Relaxed structures from a DFT study of SiH2N(CH3)2 adsorbed on W(110)

They can include metastable forms and reference structures, such as a clean host or a free molecule. Learned potentials proposed many of the starting structures, and made any amorphous part.

A slab (C2H8NSiW64), relaxed in rev-vdW-DF2 with the first 32 atoms held:
76
Lattice="10.9878 0 0 -3.6626 10.3594 0 0 0 25" pbc="T T F"
W 0 0 6
W 2.747 0 6
W 5.494 0 6
W 8.241 0 6
W -0.916 2.59 6
W 1.831 2.59 6
W 4.578 2.59 6
W 7.325 2.59 6
W -1.831 5.18 6
W 0.916 5.18 6
W 3.663 5.18 6
W 6.41 5.18 6
W -2.747 7.769 6
W 0 7.769 6
W 2.747 7.769 6
W 5.494 7.769 6
W 0.916 1.295 8.243
W 3.663 1.295 8.243
W 6.41 1.295 8.243
W 9.156 1.295 8.243
W 0 3.885 8.243
W 2.747 3.885 8.243
W 5.494 3.885 8.243
W 8.241 3.885 8.243
W -0.916 6.475 8.243
W 1.831 6.475 8.243
W 4.578 6.475 8.243
W 7.325 6.475 8.243
W -1.831 9.064 8.243
W 0.916 9.064 8.243
W 3.663 9.064 8.243
W 6.41 9.064 8.243
W 2.751 0.004 10.494
W 8.24 0.004 10.484
W 10.984 0.003 10.492
W 1.825 2.591 10.491
W 4.57 2.572 10.466
W 7.317 2.598 10.493
W 10.067 2.594 10.491
W -1.833 5.183 10.492
W 0.913 5.181 10.483
W 3.674 5.175 10.499
W 6.398 5.192 10.487
W -2.728 7.786 10.46
W 0.004 7.769 10.484
W 2.764 7.759 10.497
W 5.502 7.769 10.496
W 1.834 10.353 10.484
W 3.662 1.291 12.64
W 2.727 3.88 12.637
W 1.812 6.471 12.648
W -1.842 9.042 12.643
W 0.911 1.29 12.661
W 6.42 1.285 12.655
W 9.155 1.304 12.663
W -0.005 3.881 12.663
W 5.495 3.859 12.698
W 8.265 3.882 12.672
W -0.917 6.461 12.663
W 7.343 6.491 12.676
W 0.913 9.059 12.656
W 3.658 9.089 12.652
W 6.404 9.074 12.653
W 4.53 6.517 12.793
H 5.457 3.916 14.552
Si 6.228 5.413 14.66
N 4.668 6.367 15.059
H 3.428 4.655 15.313
H 5.801 8.141 15.371
H 4.057 8.285 15.746
C 3.607 5.634 15.78
H 2.666 6.211 15.752
C 4.935 7.618 15.802
H 6.81 5.143 16.023
H 3.901 5.479 16.834
H 5.147 7.392 16.863

A slab (C2H8NSiW64), relaxed in rev-vdW-DF2 with the first 32 atoms held:
76
Lattice="10.9878 0 0 -3.6626 10.3594 0 0 0 25" pbc="T T F"
W 0 0 6
W 2.747 0 6
W 5.494 0 6
W 8.241 0 6
W -0.916 2.59 6
W 1.831 2.59 6
W 4.578 2.59 6
W 7.325 2.59 6
W -1.831 5.18 6
W 0.916 5.18 6
W 3.663 5.18 6
W 6.41 5.18 6
W -2.747 7.769 6
W 0 7.769 6
W 2.747 7.769 6
W 5.494 7.769 6
W 0.916 1.295 8.243
W 3.663 1.295 8.243
W 6.41 1.295 8.243
W 9.156 1.295 8.243
W 0 3.885 8.243
W 2.747 3.885 8.243
W 5.494 3.885 8.243
W 8.241 3.885 8.243
W -0.916 6.475 8.243
W 1.831 6.475 8.243
W 4.578 6.475 8.243
W 7.325 6.475 8.243
W -1.831 9.064 8.243
W 0.916 9.064 8.243
W 3.663 9.064 8.243
W 6.41 9.064 8.243
W 2.739 0.013 10.482
W 5.494 0.001 10.491
W 8.238 0.005 10.489
W -0.902 2.582 10.499
W 1.842 2.602 10.482
W 4.597 2.603 10.468
W 7.33 2.588 10.488
W -1.827 5.172 10.485
W 0.913 5.184 10.488
W 3.659 5.184 10.494
W 6.412 5.183 10.496
W 8.235 7.749 10.465
W -0.008 7.777 10.495
W 2.741 7.774 10.494
W 5.486 7.772 10.494
W -3.655 10.348 10.494
W 3.702 1.332 12.646
W 7.316 6.464 12.64
W 6.383 9.058 12.639
W 6.42 1.289 12.668
W 9.145 1.294 12.67
W -0.009 3.907 12.67
W 2.738 3.903 12.654
W 5.485 3.873 12.653
W 8.239 3.878 12.656
W -0.905 6.448 12.658
W 1.825 6.492 12.664
W 4.573 6.469 12.667
W -1.841 9.013 12.695
W 0.925 9.076 12.68
W 3.648 9.065 12.665
W 0.87 1.342 12.751
Si 2.346 0.294 14.525
H -1.926 9.051 14.539
H 0.816 1.207 14.581
N 2.686 0.383 16.204
H -0.198 8.784 16.28
H 2.04 2.385 16.35
C 2.667 1.666 16.895
C -0.163 9.723 16.851
H 0.894 10.038 16.935
H 3.684 2.094 16.986
H 2.251 1.541 17.909
H -0.546 9.524 17.866

A slab (C2H8NSiW64), relaxed in rev-vdW-DF2 with the first 32 atoms held:
76
Lattice="10.9878 0 0 -3.6626 10.3594 0 0 0 25" pbc="T T F"
W 0 0 6
W 2.747 0 6
W 5.494 0 6
W 8.241 0 6
W -0.916 2.59 6
W 1.831 2.59 6
W 4.578 2.59 6
W 7.325 2.59 6
W -1.831 5.18 6
W 0.916 5.18 6
W 3.663 5.18 6
W 6.41 5.18 6
W -2.747 7.769 6
W 0 7.769 6
W 2.747 7.769 6
W 5.494 7.769 6
W 0.916 1.295 8.243
W 3.663 1.295 8.243
W 6.41 1.295 8.243
W 9.156 1.295 8.243
W 0 3.885 8.243
W 2.747 3.885 8.243
W 5.494 3.885 8.243
W 8.241 3.885 8.243
W -0.916 6.475 8.243
W 1.831 6.475 8.243
W 4.578 6.475 8.243
W 7.325 6.475 8.243
W -1.831 9.064 8.243
W 0.916 9.064 8.243
W 3.663 9.064 8.243
W 6.41 9.064 8.243
W 5.49 0.002 10.49
W 8.241 0 10.494
W 1.815 2.585 10.486
W 4.573 2.591 10.488
W 7.323 2.59 10.489
W 10.068 2.585 10.484
W -1.818 5.168 10.495
W 0.922 5.168 10.498
W 3.663 5.196 10.485
W 6.409 5.179 10.478
W -2.747 7.768 10.482
W 0.008 7.766 10.495
W 2.751 7.784 10.475
W 5.498 7.77 10.491
W -0.915 10.357 10.481
W 7.324 10.354 10.49
W 0.918 1.292 12.641
W 8.228 3.874 12.64
W -0.945 6.496 12.637
W 4.59 6.47 12.644
W 3.666 1.286 12.663
W 6.407 1.294 12.662
W 9.151 1.291 12.655
W 2.777 3.857 12.68
W 5.491 3.885 12.659
W 1.818 6.497 12.718
W 7.32 6.469 12.651
W -1.832 9.069 12.654
W 0.911 9.075 12.661
W 3.663 9.068 12.651
W 6.41 9.064 12.659
W -0.018 3.889 12.785
H 1.571 6.466 14.605
Si 1.807 4.837 14.755
N 0.078 4.242 15.051
H -0.796 6.193 15.12
H 0.808 2.297 15.524
H 9.121 4.861 15.652
C -0.829 5.229 15.668
H 10.05 2.539 15.814
C 0.054 3.013 15.883
H 2.399 4.846 16.139
H -0.524 5.432 16.712
H 0.27 3.262 16.938

A slab (C2H8NSiW64), relaxed in rev-vdW-DF2 with the first 32 atoms held:
76
Lattice="10.9878 0 0 -3.6626 10.3594 0 0 0 25" pbc="T T F"
W 0 0 6
W 2.747 0 6
W 5.494 0 6
W 8.241 0 6
W -0.916 2.59 6
W 1.831 2.59 6
W 4.578 2.59 6
W 7.325 2.59 6
W -1.831 5.18 6
W 0.916 5.18 6
W 3.663 5.18 6
W 6.41 5.18 6
W -2.747 7.769 6
W 0 7.769 6
W 2.747 7.769 6
W 5.494 7.769 6
W 0.916 1.295 8.243
W 3.663 1.295 8.243
W 6.41 1.295 8.243
W 9.156 1.295 8.243
W 0 3.885 8.243
W 2.747 3.885 8.243
W 5.494 3.885 8.243
W 8.241 3.885 8.243
W -0.916 6.475 8.243
W 1.831 6.475 8.243
W 4.578 6.475 8.243
W 7.325 6.475 8.243
W -1.831 9.064 8.243
W 0.916 9.064 8.243
W 3.663 9.064 8.243
W 6.41 9.064 8.243
W 2.739 0.005 10.491
W 5.488 0.003 10.493
W -0.909 2.585 10.47
W 1.83 2.599 10.494
W 4.58 2.589 10.484
W 7.332 2.585 10.497
W -1.825 5.175 10.497
W 0.924 5.193 10.472
W 3.669 5.178 10.492
W 6.414 5.176 10.485
W -2.745 7.768 10.484
W -0.005 7.774 10.493
W 2.747 7.769 10.496
W 5.498 7.764 10.492
W 4.568 10.347 10.472
W 7.316 10.358 10.494
W 2.764 3.879 12.649
W 1.836 6.479 12.649
W 3.66 9.058 12.649
W 6.421 9.05 12.649
W 0.945 1.274 12.691
W 3.659 1.296 12.667
W 6.389 1.296 12.659
W 9.131 1.28 12.719
W 0.005 3.914 12.719
W 5.501 3.879 12.66
W 8.211 3.905 12.655
W -0.923 6.494 12.659
W 4.581 6.472 12.658
W 7.333 6.47 12.66
W -1.833 9.067 12.667
W 0.912 9.067 12.66
H 8.91 1.456 14.532
H -0.234 4.063 14.532
Si -0.576 2.35 14.575
N -0.418 2.237 16.274
H 9.404 0.482 16.407
H 0.851 3.92 16.406
C 10.04 1.117 17.038
C 0.463 3.109 17.038
H -0.129 0.494 17.441
H 1.323 2.544 17.441
H 9.435 1.482 17.886
H -0.082 3.559 17.886

A slab (C2H8NSiW64), relaxed in rev-vdW-DF2 with the first 32 atoms held:
76
Lattice="10.9878 0 0 -3.6626 10.3594 0 0 0 25" pbc="T T F"
W 0 0 6
W 2.747 0 6
W 5.494 0 6
W 8.241 0 6
W -0.916 2.59 6
W 1.831 2.59 6
W 4.578 2.59 6
W 7.325 2.59 6
W -1.831 5.18 6
W 0.916 5.18 6
W 3.663 5.18 6
W 6.41 5.18 6
W -2.747 7.769 6
W 0 7.769 6
W 2.747 7.769 6
W 5.494 7.769 6
W 0.916 1.295 8.243
W 3.663 1.295 8.243
W 6.41 1.295 8.243
W 9.156 1.295 8.243
W 0 3.885 8.243
W 2.747 3.885 8.243
W 5.494 3.885 8.243
W 8.241 3.885 8.243
W -0.916 6.475 8.243
W 1.831 6.475 8.243
W 4.578 6.475 8.243
W 7.325 6.475 8.243
W -1.831 9.064 8.243
W 0.916 9.064 8.243
W 3.663 9.064 8.243
W 6.41 9.064 8.243
W 5.48 0.011 10.494
W 8.237 0.001 10.489
W 1.838 2.576 10.491
W 4.565 2.594 10.496
W 7.32 2.595 10.494
W 10.068 2.592 10.485
W -1.827 5.177 10.485
W 0.923 5.174 10.492
W 3.678 5.184 10.49
W 6.43 5.195 10.462
W -2.744 7.773 10.492
W 0.001 7.766 10.485
W 2.746 7.771 10.483
W 5.491 7.773 10.492
W -0.919 10.349 10.479
W 7.32 10.358 10.492
W 0.897 1.286 12.636
W 7.316 6.458 12.645
W 0.915 9.046 12.646
W -1.839 9.054 12.645
W 6.425 1.3 12.66
W 9.151 1.292 12.658
W -0.017 3.886 12.662
W 2.694 3.921 12.708
W 5.522 3.891 12.688
W 8.248 3.877 12.666
W -0.917 6.468 12.658
W 1.823 6.494 12.659
W 4.577 6.486 12.655
W 3.658 9.073 12.656
W 6.406 9.058 12.666
W 3.661 1.255 12.756
H 2.615 3.861 14.572
Si 4.196 3.296 14.728
N 3.761 1.516 15.021
H 5.812 0.997 15.312
H 1.669 1.851 15.261
H 0.985 10.06 15.696
H 2.245 0.231 15.768
C 4.824 0.788 15.753
C 2.489 1.305 15.754
H 4.35 3.828 16.132
H 4.838 1.102 16.813
H 2.58 1.672 16.793
